Relaxed structures: In0.875Ga0.125As/In0.25Al0.75As0.625Sb0.375 on In0.625Al0.375As(001)

Each layer is strained to the substrate's lattice, and an alloy is one quasirandom cell.

Bulk In0.25Al0.75As0.625Sb0.375, strained in its (001) plane (12 Al, 10 As, 4 In and 6 Sb atoms), relaxed in r2SCAN+rVV10:
32
Lattice="8.3835 0 0 0 8.3835 0 0 0 11.9244" pbc="T T T"
Al 0.041 4.068 0.609
Al 4.139 4.068 0.587
Al 0.151 0.109 0.742
In 4.046 0.085 0.74
Sb 6.282 4.15 2.091
Sb 6.372 0.032 2.219
Sb 2.084 4.164 2.267
As 1.995 0.032 2.389
Al 2.062 2.022 3.837
Al 2.058 6.37 3.802
In 6.314 6.242 3.897
In 6.311 2.138 3.96
As 4.05 2.165 5.278
As 4.056 6.224 5.27
As 0.137 2.078 5.38
As 0.131 6.312 5.378
Al 0.142 4.181 6.68
Al 4.039 4.183 6.677
Al 0.044 0.022 6.774
In 4.164 0.015 6.778
Sb 6.294 4.169 8.118
As 6.395 0.054 8.208
As 2.081 4.154 8.178
As 1.998 0.034 8.264
Al 2.061 6.269 9.469
Al 2.074 2.108 9.634
Al 6.336 6.395 9.566
Al 6.324 2.021 9.724
As 4.157 2.127 10.999
Sb 4.158 6.24 11.021
As 0.055 2.057 11.109
Sb 0.053 6.313 11.146

A superlattice of the two layers (17 Al, 39 As, 3 Ga, 28 In and 9 Sb atoms), relaxed in r2SCAN:
96
Lattice="8.3835 0 0 0 8.3835 0 0 0 36.3195" pbc="T T T"
Ga 4.105 4.202 0.731
In 0.036 8.369 0.744
In 4.138 8.37 0.749
In 0.056 4.203 0.763
As 6.171 4.197 2.119
As 6.281 8.379 2.236
As 2.19 4.19 2.28
As 2.086 0.005 2.351
In 6.261 2.126 3.755
In 6.26 6.258 3.756
In 2.109 2.113 3.884
In 2.106 6.273 3.852
As 8.348 6.275 5.342
As 4.234 2.097 5.406
As 8.331 2.107 5.375
As 4.213 6.286 5.372
In 4.225 4.21 6.94
In 8.345 4.209 6.932
In 4.224 8.364 6.941
In 8.341 8.364 6.935
As 2.093 4.189 8.434
As 2.102 0.003 8.457
As 6.286 4.289 8.546
As 6.27 8.283 8.568
In 2.124 2.112 10.007
In 6.266 2.108 10.003
In 2.12 6.272 10
Ga 6.269 6.271 10.005
As 8.283 6.293 11.409
As 8.381 2.086 11.508
As 4.297 6.195 11.508
As 4.203 2.196 11.608
Ga 4.238 4.218 13.021
In 8.346 4.217 12.993
In 4.227 8.362 13.018
In 8.352 8.355 13.019
As 2.183 4.223 14.395
As 6.212 4.201 14.527
As 2.098 8.361 14.52
As 6.289 8.38 14.616
In 2.107 2.137 15.987
In 2.102 6.252 16.039
In 6.292 2.116 16.136
In 6.292 6.275 16.15
As 4.138 2.172 17.629
As 4.146 6.211 17.645
As 0.071 2.086 17.662
As 0.059 6.3 17.683
Al 0.063 4.191 18.973
Al 4.122 4.19 19.014
Al 0.14 0.001 19.061
In 4.064 0.001 19.126
Sb 6.3 4.2 20.454
Sb 6.394 8.378 20.581
Sb 2.069 4.201 20.669
As 1.978 8.377 20.729
Al 2.054 2.006 22.162
Al 2.052 6.38 22.199
In 6.321 2.144 22.271
In 6.323 6.243 22.301
As 4.055 2.16 23.597
As 4.056 6.228 23.649
As 0.135 2.073 23.713
As 0.134 6.316 23.768
Al 0.144 4.168 25.028
Al 4.04 4.168 25.02
Al 0.044 0.032 25.127
In 4.168 0.028 25.13
As 2.082 4.144 26.519
Sb 6.298 4.16 26.463
As 1.997 0.039 26.607
As 6.4 0.058 26.555
Al 2.058 6.267 27.8
Al 6.348 6.395 27.903
Al 2.073 2.105 27.973
Al 6.334 2.017 28.067
As 4.159 2.119 29.313
Sb 4.161 6.242 29.336
As 0.062 2.051 29.456
Sb 0.06 6.314 29.493
Al 4.144 4.062 30.803
Al 0.045 4.063 30.874
Al 0.167 0.11 31.025
In 4.039 0.084 30.979
Sb 6.264 4.137 32.321
Sb 6.356 0.043 32.461
Sb 2.115 4.155 32.496
As 2.025 0.039 32.671
Al 2.095 6.339 34.038
Al 2.099 2.051 34.108
In 6.263 6.237 34.106
In 6.26 2.142 34.209
As 0.118 2.103 35.544
As 0.111 6.276 35.488
As 4.052 2.182 35.621
As 4.058 6.201 35.561
